Relaxed surfaces of KSiTe2 (P-421c)

Miller indices refer to the conventional cell with roughly a = 9.3 Å, c = 13.3 Å. A slab's termination, or an adsorbate's site, needn't be the most stable one. Unless it was free, the lattice is the bulk crystal's, which may come from another functional.

A (101) slab (16 K, 16 Si and 32 Te atoms), relaxed in r2SCAN+rVV10 with the first 26 atoms held:
64
Lattice="9.5525 0 0 0 16.0277 0 0 0 31.1702" pbc="T T F"
Si 8.378 0.792 12.331
Te 6.938 14.678 12.291
Te 7.391 7.209 12.694
Si 1.175 0.412 12.843
Si 5.095 7.916 13.531
Te 3.851 5.657 13.648
Te 7.267 2.424 13.784
Te 2.286 2.276 13.984
Te 0.925 14.215 14.051
K 7.352 10.962 14.23
K 2.201 10.868 14.357
K 4.697 15.93 14.809
Te 0.125 8.295 15.451
Te 4.901 9.001 15.72
K 9.473 1.366 16.362
K 6.977 6.428 16.813
K 2.575 6.334 16.94
Te 5.701 3.081 17.119
Te 7.062 15.02 17.186
Te 2.491 14.872 17.386
Te 8.628 11.639 17.522
Si 0.319 9.38 17.639
Si 5.951 0.856 18.327
Te 2.615 10.088 18.476
Si 3.601 0.476 18.839
Te 2.161 2.618 18.88
Te 0.221 13.83 7.82
K 0.047 6.967 8.808
Te 7.049 4.775 9.405
K 2.42 11.75 9.442
K 6.969 12.391 9.4
Te 5.748 8.867 9.489
Te 2.507 4.595 9.67
Te 8.545 1.203 9.826
Si 0.326 15.028 9.933
Si 5.959 6.579 10.62
Te 2.586 15.8 10.795
Si 3.609 6.179 11.147
K 4.887 2.553 11.181
Te 2.186 8.352 11.227
Te 9.371 11.233 11.548
Si 4.487 9.362 11.667
Si 9.244 13.673 11.867
K 0.05 4.352 12.134
Te 4.629 11.777 12.088
K 4.827 12.944 19.037
Te 9.405 5.519 19.082
Si 4.468 3.623 19.304
Si 9.263 7.934 19.503
Te 4.595 6.063 19.622
Te 6.963 8.944 19.943
Si 8.385 11.117 20.023
K 0.11 14.743 19.99
Te 7.362 1.496 20.375
Si 1.183 10.717 20.55
Si 5.102 2.268 21.237
Te 3.769 0.065 21.344
Te 7.283 12.701 21.5
K 7.196 5.546 21.728
Te 0.972 8.429 21.681
K 2.192 4.905 21.77
Te 2.273 12.521 21.765
K 4.824 10.329 22.362
Te 4.997 3.466 23.35

A (112) slab (24 K, 24 Si and 48 Te atoms), relaxed in r2SCAN+rVV10 with the first 62 atoms held:
96
Lattice="13.5093 0 0 0 18.6584 0 0 0 33.5708" pbc="T T F"
K 4.99 6.84 12.439
K 8.52 16.17 12.439
Si 0.605 5.721 12.454
Si 12.904 15.05 12.454
Te 8.459 7.061 13.177
Te 5.05 16.391 13.177
Te 1.528 7.691 13.582
Te 11.981 17.02 13.582
Si 12.904 4.191 13.911
Si 0.605 13.52 13.911
K 11.632 8.209 14.038
K 1.877 17.538 14.038
Te 1.195 2.408 14.136
Te 12.314 11.737 14.136
K 8.52 4.122 15.028
K 4.99 13.452 15.028
Te 5.56 1.142 15.343
Te 5.05 4.849 15.285
Te 7.95 10.471 15.343
Te 8.459 14.178 15.285
Si 7.811 7.894 15.389
Si 5.698 17.224 15.389
Te 4.252 9.057 15.754
Te 9.258 18.386 15.754
Te 11.981 5.223 15.933
Te 1.528 14.552 15.933
Si 5.698 7.018 16.224
Si 7.811 16.347 16.224
K 1.877 5.653 16.473
K 11.632 14.982 16.473
Si 7.36 0.83 17.113
K 11.744 1.95 17.098
Si 6.149 10.159 17.113
K 1.765 11.279 17.098
Te 9.258 7.327 17.403
Te 4.252 16.656 17.403
Te 1.704 2.171 17.836
Te 11.805 11.5 17.836
Te 8.283 2.8 18.242
Te 5.227 12.13 18.242
Si 7.36 8.63 18.57
Si 6.149 17.959 18.57
K 4.878 3.318 18.697
K 8.632 12.647 18.697
Te 5.56 6.847 18.796
Te 7.95 16.176 18.796
K 11.744 8.561 19.687
K 1.765 17.89 19.687
Te 1.704 9.287 19.944
Te 11.805 18.616 19.944
Si 1.056 3.004 20.048
Te 1.195 5.581 20.002
Si 12.453 12.333 20.048
Te 12.314 14.91 20.002
Te 11.006 4.166 20.414
Te 2.503 13.496 20.414
Te 5.227 0.333 20.593
Te 8.283 9.662 20.593
Si 12.453 2.127 20.883
Si 1.056 11.456 20.883
K 8.632 0.762 21.132
K 4.878 10.091 21.132
K 1.611 2.915 8.178
K 11.899 12.244 8.178
Te 11.785 2.374 8.569
Te 1.725 11.703 8.569
K 1.126 8.818 10.342
K 12.384 18.147 10.342
Te 12.466 5.919 10.517
Te 1.043 15.248 10.517
Te 2.145 0.509 10.612
Te 11.365 9.838 10.612
Si 12.528 3.34 10.687
Si 0.982 12.669 10.687
Te 2.6 4.618 11.234
Te 10.909 13.947 11.234
Si 1.18 2.528 11.585
Si 12.329 11.857 11.585
Te 11.044 2.928 12.684
Te 2.466 12.257 12.684
Si 12.878 5.272 21.767
Si 0.631 14.601 21.767
Te 2.559 2.575 22.065
Te 10.95 11.904 22.065
Te 11.91 7.253 22.84
Te 1.6 16.583 22.84
K 1.725 7.58 23.158
K 11.784 16.909 23.158
Si 0.631 3.769 23.254
Si 12.878 13.098 23.254
Te 12.403 1.873 23.44
Te 1.106 11.203 23.44
K 11.375 4.893 25.169
K 2.134 14.222 25.169
Te 1.303 4.807 25.348
Te 12.207 14.136 25.348

A (101) slab (16 K, 16 Si and 32 Te atoms), relaxed in r2SCAN+rVV10 with the first 32 atoms held:
64
Lattice="9.5525 0 0 0 16.0277 0 0 0 32.4538" pbc="T T F"
Si 9.234 13.673 12.498
Te 4.652 11.726 12.691
K 0.079 4.436 12.868
Te 6.938 14.678 12.932
Si 8.378 0.792 12.973
Te 7.391 7.209 13.336
Si 1.175 0.412 13.485
Si 5.095 7.916 14.173
Te 3.851 5.657 14.29
Te 7.267 2.424 14.426
Te 2.286 2.276 14.626
Te 0.925 14.215 14.693
K 7.352 10.962 14.872
K 2.201 10.868 14.999
K 4.697 15.93 15.451
Te 0.125 8.295 16.092
Te 4.901 9.001 16.362
K 9.473 1.366 17.003
K 6.977 6.428 17.455
K 2.575 6.334 17.582
Te 5.701 3.081 17.761
Te 7.062 15.02 17.828
Te 2.491 14.872 18.028
Te 8.628 11.639 18.164
Si 0.319 9.38 18.281
Si 5.951 0.856 18.969
Te 2.615 10.088 19.118
Si 3.601 0.476 19.481
Te 2.161 2.618 19.521
K 4.855 12.86 19.586
Te 9.428 5.57 19.763
Si 4.457 3.623 19.956
K 4.508 6 8.172
Te 0.244 13.819 8.455
Te 7.145 4.796 10.024
K 6.997 12.343 10.037
Te 5.79 8.839 10.143
K 2.38 11.63 10.058
Te 2.538 4.428 10.411
Te 8.549 1.194 10.462
Si 0.332 15.02 10.571
Si 6.016 6.547 11.28
Te 2.584 15.794 11.437
Te 2.183 8.254 11.716
K 4.999 2.462 11.793
Si 3.645 6.114 11.789
Te 9.373 11.231 12.203
Si 4.423 9.306 12.287
Si 9.199 7.99 20.166
Te 4.597 6.065 20.251
Te 6.96 9.042 20.738
Si 8.421 11.182 20.665
K 0.223 14.834 20.661
Te 7.361 1.502 21.017
Si 1.24 10.749 21.173
Si 5.108 2.276 21.882
Te 3.773 0.074 21.992
Te 7.314 12.868 22.043
Te 1.014 8.457 22.311
K 2.221 4.953 22.417
K 7.156 5.666 22.396
Te 2.368 12.5 22.43
Te 5.02 3.477 23.999
K 9.284 11.296 24.281

A (111) slab (16 K, 16 Si and 32 Te atoms), relaxed in r2SCAN+rVV10 with the first 34 atoms held:
64
Lattice="13.5093 0 0 6.7546 14.5348 0 0 0 31.7231" pbc="T T F"
Si 0.605 0.173 13.014
Si 5.698 4.155 13.227
Te 9.258 5.373 13.2
K 11.744 7.909 13.761
Te 19.069 13.091 13.799
K 4.99 0.466 14.094
Te 8.459 1.236 14.104
Si 7.36 6.853 14.134
Si 7.811 3.592 14.299
Te 15.213 8.355 14.389
Te 1.528 1.799 14.599
Te 8.283 9.081 14.571
K 4.878 9.717 14.836
K 11.632 2.379 14.972
Te 4.252 4.263 15.317
Te 14.704 12.279 15.347
Si 6.149 5.871 16.004
Si 14.566 9.853 16.217
Te 11.006 11.071 16.191
Te 7.95 4.254 16.789
K 8.52 13.607 16.751
K 15.274 6.164 17.085
Te 11.805 6.934 17.095
Si 12.904 12.551 17.124
Si 12.453 9.29 17.289
Te 18.56 14.052 17.379
Te 5.227 0.244 17.562
Te 5.227 7.497 17.589
K 8.632 0.88 17.827
K 8.632 8.077 17.962
Te 12.314 3.442 18.338
Te 16.012 9.96 18.307
Si 14.115 11.569 18.995
Si 12.453 1.016 19.208
K 18.855 11.952 7.937
Te 8.61 11.211 8.632
Te 1.113 0.618 9.193
Si 7.826 12.837 10.277
Te 17.717 14.343 10.373
K 8.771 2.542 10.914
Te 18.129 10.229 10.983
Si 13.024 1.187 11.064
K 7.845 9.006 11.094
Si 19.113 12.433 11.329
Te 5.141 2.648 11.399
Te 12.277 3.493 11.478
K 2.131 4.298 12.233
Te 5.578 6.571 12.328
Te 9.237 13.094 12.354
Te 2.544 2.092 19.33
Te 12.338 9.894 19.776
Te 8.229 12.459 20.012
Si 14.154 3.63 20.129
Si 0.993 0.316 20.279
K 18.179 12.178 20.281
Te 15.202 5.82 20.493
Te 14.85 13.197 20.656
K 11.901 6.394 20.753
K 11.376 13.637 20.767
Te 10.879 1.288 21.204
Si 12.876 2.692 22.015
Te 0.928 0.82 22.79
K 2.211 4.165 23.411
Te 12.27 4.374 23.659

A (111) slab (24 K, 24 Si and 48 Te atoms), relaxed in r2SCAN+rVV10 with the first 35 atoms held:
96
Lattice="13.5093 0 0 6.7546 14.5348 0 0 0 37.7041" pbc="T T F"
Si 6.149 5.871 16.004
Si 14.566 9.853 16.217
Te 11.006 11.071 16.191
Te 7.95 4.254 16.789
K 8.52 13.607 16.751
K 15.274 6.164 17.085
Te 11.805 6.934 17.095
Si 12.904 12.551 17.124
Si 12.453 9.29 17.289
Te 18.56 14.052 17.379
Te 5.227 0.244 17.562
Te 5.227 7.497 17.589
K 8.632 0.88 17.827
K 8.632 8.077 17.962
Te 12.314 3.442 18.338
Te 16.012 9.96 18.307
Si 14.115 11.569 18.995
Si 12.453 1.016 19.208
Te 2.503 2.234 19.181
K 4.99 4.77 19.742
Te 12.314 9.952 19.78
Si 14.115 3.714 20.114
K 18.499 11.862 20.075
Te 8.459 12.632 20.085
Si 1.056 0.453 20.28
Te 8.459 5.215 20.37
Te 15.037 5.942 20.552
Te 15.037 13.195 20.58
K 11.632 6.578 20.817
K 11.632 13.775 20.953
Te 11.006 1.124 21.298
Te 7.95 9.14 21.328
Si 12.904 2.732 21.985
Si 7.811 6.714 22.198
Te 4.252 7.932 22.172
K 18.738 12.014 8.011
Te 8.5 11.096 8.517
Te 0.987 0.503 9.03
Si 7.84 12.756 10.179
Te 17.737 14.289 10.6
K 8.925 2.649 10.948
Si 13.096 1.145 11.037
K 7.84 8.888 11.007
Te 18.147 10.204 11.068
Te 5.28 2.519 11.395
Te 12.437 3.478 11.433
Si 19.213 12.372 11.405
Te 9.43 13.117 12.101
K 2.28 4.3 12.205
Te 5.632 6.45 12.267
Si 0.835 0.156 12.907
Si 5.835 4.051 13.197
Te 9.343 5.472 13.307
K 11.59 8.258 13.909
Te 19.399 13.059 13.872
K 5.21 0.301 14.056
Te 8.676 1.28 14.124
Si 7.32 6.871 14.13
Si 7.929 3.593 14.328
Te 15.087 8.297 14.396
Te 1.789 1.726 14.536
Te 8.132 9.158 14.494
K 4.67 9.781 14.719
K 11.898 2.329 14.891
Te 4.322 4.224 15.266
Te 14.66 12.251 15.296
K 15.134 10.421 22.685
Te 1.185 1.108 22.754
Te 5.022 3.763 23.067
Si 6.137 9.398 23.108
Si 5.684 6.113 23.231
K 8.778 3.161 23.27
Te 11.649 11.014 23.288
Te 18.602 11.571 23.525
Te 12.149 4.39 23.618
K 8.448 12.283 23.789
K 15.47 5.616 23.934
Te 6.33 0.282 24.127
Te 9.253 6.887 24.303
Si 7.301 8.415 25.015
Si 12.466 12.506 25.048
Te 5.564 6.687 25.733
Te 16.218 13.252 25.901
Te 14.787 9.202 25.968
Si 7.619 0.445 26.303
K 11.277 9.255 26.313
Si 14.333 11.592 26.35
K 5.249 3.1 26.605
Te 8.658 2.614 26.726
Te 7.957 10.085 26.667
K 17.997 10.185 26.7
Te 10.727 13.161 26.784
Si 12.759 14.146 27.985
Te 13.837 11.982 28.823
K 8.932 0.608 29.513
Te 5.484 1.255 29.682

A (112) slab (24 K, 24 Si and 48 Te atoms), relaxed in r2SCAN+rVV10 with the first 52 atoms held:
96
Lattice="13.5093 0 0 0 18.6584 0 0 0 32.294" pbc="T T F"
Te 11.805 2.623 12.439
Te 1.704 11.952 12.439
Te 5.227 3.252 12.845
Te 8.283 12.582 12.845
Si 6.149 9.082 13.173
Si 7.36 18.411 13.173
K 8.632 3.77 13.3
K 4.878 13.099 13.3
Te 7.95 7.299 13.399
Te 5.56 16.628 13.399
K 1.765 9.013 14.291
K 11.744 18.342 14.291
Te 1.704 0.41 14.547
Te 11.805 9.739 14.547
Te 12.314 6.032 14.605
Te 1.195 15.362 14.605
Si 12.453 3.456 14.651
Si 1.056 12.785 14.651
Te 2.503 4.618 15.017
Te 11.006 13.948 15.017
Te 8.283 0.785 15.196
Te 5.227 10.114 15.196
Si 1.056 2.579 15.486
Si 12.453 11.908 15.486
K 4.878 1.214 15.735
K 8.632 10.543 15.735
Si 0.605 5.721 16.375
K 4.99 6.84 16.361
Si 12.904 15.05 16.375
K 8.52 16.17 16.361
Te 11.006 2.888 16.665
Te 2.503 12.217 16.665
Te 8.459 7.061 17.098
Te 5.05 16.391 17.098
Te 1.528 7.691 17.504
Te 11.981 17.02 17.504
Si 12.904 4.191 17.832
Si 0.605 13.52 17.832
K 11.632 8.209 17.959
K 1.877 17.538 17.959
Te 1.195 2.408 18.058
Te 12.314 11.737 18.058
K 8.52 4.122 18.95
K 4.99 13.452 18.95
Te 5.05 4.849 19.206
Te 8.459 14.178 19.206
Te 5.56 1.142 19.264
Si 7.811 7.894 19.31
Te 7.95 10.471 19.264
Si 5.698 17.224 19.31
Te 11.981 5.223 19.855
Te 1.528 14.552 19.855
Te 4.795 7.133 7.969
Te 8.714 16.462 7.969
K 5.717 4.095 9.247
K 7.792 13.425 9.247
Te 7.965 1.424 9.88
Te 5.544 10.753 9.88
Te 8.832 5.353 9.953
Si 5.636 8.14 9.967
Te 4.677 14.682 9.953
Si 7.874 17.469 9.967
Te 4.28 0.207 10.37
Te 9.229 9.536 10.37
Si 7.826 7.416 10.796
Si 5.683 16.745 10.796
K 11.414 6.967 11.433
K 2.095 16.296 11.433
Si 6.206 1.278 11.698
Si 7.303 10.607 11.698
K 1.896 2.622 11.883
K 11.613 11.952 11.883
Te 4.276 7.751 12.093
Te 9.233 17.08 12.093
Te 4.248 9.052 19.473
Te 9.262 18.381 19.473
Si 5.685 7.04 20.106
Si 7.825 16.369 20.106
K 2.032 6.034 20.433
K 11.477 15.363 20.433
K 11.678 1.864 20.759
K 1.832 11.193 20.759
Si 7.459 0.829 20.984
Si 6.05 10.158 20.984
Te 9.189 7.423 21.369
Te 4.32 16.752 21.369
Te 8.579 2.717 22.057
Te 4.931 12.046 22.057
Si 7.251 8.719 22.535
Si 6.258 18.049 22.535
K 5.319 3.337 22.575
Te 5.447 6.888 22.63
K 8.191 12.666 22.575
Te 8.062 16.217 22.63
Te 5.508 0.473 24.52
Te 8.001 9.802 24.52
